Relaxed structures from a DFT study of these cases:
- solid Rh(C8H8)(C5H5) (C8H8 has SMILES C1=CC=CC=CC=C1); molecular crystal, 4 formula units per primitive cell, hypothetical packing copied from the Co analogue
- gaseous Rh(C8H8)(C5H5) (C8H8 has SMILES C1=CC=CC=CC=C1); 4 formula units per primitive cell, hypothetical packing copied from the Co analogue

They can include metastable forms, forms that only their symmetry keeps from distorting, and reference structures, such as a clean host or a free molecule. Many lattices were held, and may come from another functional.

The crystal (Rh(C8H8)(C5H5)), relaxed in rev-vdW-DF2 with the lattice free:
{"group": "P2_1/c", "cell": {"a": 12.348, "b": 7.646, "c": 10.832, "beta": 101.34}, "sites": [["C", "4e", 0.0411, 0.2168, 0.1252], ["C", "4e", 0.0532, 0.2457, 0.7578], ["C", "4e", 0.1176, 0.0835, 0.1124], ["C", "4e", 0.1317, 0.1344, 0.3273], ["C", "4e", 0.1753, 0.0348, 0.2372], ["C", "4e", 0.2102, 0.5869, 0.1708], ["C", "4e", 0.2522, 0.5575, 0.3033], ["C", "4e", 0.287, 0.6327, 0.0858], ["C", "4e", 0.3486, 0.1697, 0.6123], ["C", "4e", 0.3541, 0.508, 0.0574], ["C", "4e", 0.3727, 0.5699, 0.3567], ["C", "4e", 0.3897, 0.2009, 0.7448], ["C", "4e", 0.439, 0.0566, 0.8292], ["H", "4e", 0.006, 0.1477, 0.7977], ["H", "4e", 0.0142, 0.7156, 0.9506], ["H", "4e", 0.1249, 0.6349, 0.1444], ["H", "4e", 0.1321, 0.0291, 0.0242], ["H", "4e", 0.156, 0.125, 0.4293], ["H", "4e", 0.1954, 0.5873, 0.367], ["H", "4e", 0.2386, 0.566, 0.7586], ["H", "4e", 0.2895, 0.7323, 0.5521], ["H", "4e", 0.3491, 0.2196, 0.0476], ["H", "4e", 0.4056, 0.6838, 0.4135], ["H", "4e", 0.4142, 0.5336, 0.9972], ["H", "4e", 0.4196, 0.1668, 0.2722], ["H", "4e", 0.4713, 0.554, 0.6361], ["Rh", "4e", 0.2154, 0.184, 0.7098]]}

A free molecule (13 C, 13 H and 1 Rh atoms), relaxed in rev-vdW-DF2:
27
pbc="F F F"
H -2.521 0.382 2.592
H 0.557 -2.116 2.909
H -0.947 2.328 2.624
H 2.132 -0.169 2.941
H -2.38 -0.954 0.329
H -0.491 -2.489 0.528
H 0.427 2.514 0.387
H 2.318 0.98 0.586
H -0.431 -2.305 -2.358
H 2.104 -1.351 -2.221
H -2.12 -0.206 -2.626
H 1.944 1.362 -2.262
H -0.657 2.06 -2.585
C -1.709 0.488 1.863
C 0.588 -1.376 2.1
C -0.869 1.527 1.879
C 1.429 -0.337 2.118
C -1.49 -0.584 0.854
C -0.373 -1.491 0.97
C 0.241 1.555 0.888
C 1.359 0.648 1.004
C -0.138 -1.257 -2.37
C 1.195 -0.76 -2.3
C -1.039 -0.14 -2.531
C 1.105 0.67 -2.311
C -0.275 1.045 -2.509
Rh 0.041 -0.026 -0.5

A free molecule (13 C, 13 H and 1 Rh atoms), relaxed in rev-vdW-DF2:
27
pbc="F F F"
H -2.508 0.402 2.605
H 0.556 -2.112 2.905
H -0.922 2.339 2.63
H 2.142 -0.175 2.93
H -2.39 -0.933 0.345
H -0.505 -2.477 0.524
H 0.439 2.521 0.39
H 2.321 0.974 0.569
H -1.624 1.364 -2.585
H -1.77 -1.343 -2.441
H 0.999 2.037 -2.397
H 0.752 -2.329 -2.329
H 2.461 -0.242 -2.302
C -1.7 0.504 1.872
C 0.588 -1.373 2.095
C -0.853 1.538 1.886
C 1.435 -0.339 2.109
C -1.492 -0.568 0.861
C -0.379 -1.481 0.969
C 0.252 1.561 0.889
C 1.364 0.648 0.997
C -0.788 0.678 -2.493
C -0.859 -0.747 -2.41
C 0.594 1.027 -2.387
C 0.484 -1.276 -2.373
C 1.377 -0.186 -2.359
Rh 0.025 -0.014 -0.501
